Relaxed structures: P42/mnm TiO2(110) on F-43m YPtSb(110)

3 cells of TiO2(110) on 2 of YPtSb(110), with [1-10] along [001]; the film is strained by +4.7% and +1.2% in the plane and −1.4% along its normal. The learned potential PET-MAD placed the film on the substrate, for up to three pairs of terminations. DFT then relaxed up to 6 Å on each side of the interface, with the rest of the substrate held and the rest of the film rigid, and the same atoms of each slab alone.

The strained slab of P42/mnm TiO2(110) alone (72 O and 36 Ti atoms), relaxed in r2SCAN+rVV10:
108
Lattice="0 6.5655 0 -9.285 0 0 0 0 32" pbc="T T F"
O -9.223 6.201 6.8
O -6.127 6.204 6.8
O -3.032 6.207 6.8
Ti -7.583 6.183 7.808
Ti -4.487 6.205 7.807
Ti -1.392 6.197 7.808
O -7.707 1.692 7.896
O -4.611 1.694 7.892
O -1.509 1.69 7.895
O -7.7 4.142 7.873
O -4.607 4.145 7.877
O -1.518 4.141 7.875
Ti -6.224 2.909 8.171
Ti -3.129 2.934 8.171
Ti -0.034 2.906 8.171
O -6.264 6.198 9.302
O -3.168 6.199 9.301
O -0.073 6.194 9.302
O -6.222 2.943 9.961
O -3.127 2.947 9.96
O -0.032 2.944 9.961
Ti -6.217 6.371 11.125
Ti -3.122 6.372 11.125
Ti -0.027 6.371 11.125
O -7.781 0.942 11.205
O -4.685 0.943 11.205
O -1.59 0.942 11.204
O -7.79 4.902 11.229
O -4.696 4.902 11.23
O -1.6 4.902 11.23
Ti -7.781 3.104 11.306
Ti -4.686 3.105 11.307
Ti -1.59 3.105 11.306
O -6.237 2.932 12.448
O -3.142 2.932 12.448
O -0.047 2.932 12.448
O -6.238 6.215 13.16
O -3.143 6.215 13.16
O -0.048 6.215 13.16
O -7.785 1.653 14.403
O -4.69 1.653 14.403
O -1.595 1.653 14.403
Ti -6.237 2.934 14.404
Ti -3.142 2.934 14.404
Ti -0.047 2.934 14.404
O -7.785 4.213 14.404
O -4.69 4.213 14.404
O -1.595 4.213 14.404
Ti -7.785 6.216 14.404
Ti -4.69 6.216 14.404
Ti -1.595 6.216 14.404
O -6.237 6.215 15.647
O -3.142 6.215 15.647
O -0.047 6.215 15.647
O -6.238 2.933 16.359
O -3.143 2.933 16.359
O -0.048 2.933 16.359
O -7.785 0.93 17.603
O -4.69 0.93 17.603
O -1.595 0.93 17.603
Ti -7.785 2.933 17.602
Ti -4.69 2.933 17.602
Ti -1.595 2.933 17.602
O -7.785 4.936 17.602
O -4.69 4.936 17.602
O -1.595 4.936 17.602
Ti -6.237 6.216 17.603
Ti -3.142 6.216 17.603
Ti -0.047 6.216 17.603
O -6.237 2.932 18.845
O -3.142 2.932 18.845
O -0.047 2.932 18.845
O -6.238 6.215 19.558
O -3.143 6.215 19.558
O -0.048 6.215 19.558
Ti -7.785 6.402 20.691
Ti -4.69 6.402 20.691
Ti -1.595 6.402 20.691
O -7.788 1.619 20.779
O -4.694 1.619 20.779
O -1.599 1.619 20.779
O -7.784 4.226 20.812
O -4.689 4.226 20.812
O -1.594 4.226 20.812
Ti -6.226 3.1 20.883
Ti -3.131 3.1 20.883
Ti -0.036 3.1 20.883
O -6.224 6.235 22.039
O -3.13 6.235 22.039
O -0.034 6.235 22.039
O -6.264 2.906 22.705
O -3.169 2.906 22.705
O -0.074 2.906 22.705
Ti -6.225 6.199 23.824
Ti -3.13 6.199 23.824
Ti -0.035 6.199 23.824
O -7.702 0.856 24.13
O -4.607 0.856 24.13
O -1.512 0.856 24.13
O -7.704 4.972 24.104
O -4.609 4.972 24.104
O -1.514 4.972 24.104
Ti -7.58 2.912 24.197
Ti -4.485 2.912 24.197
Ti -1.39 2.912 24.197
O -9.226 2.922 25.208
O -6.131 2.922 25.208
O -3.036 2.922 25.208
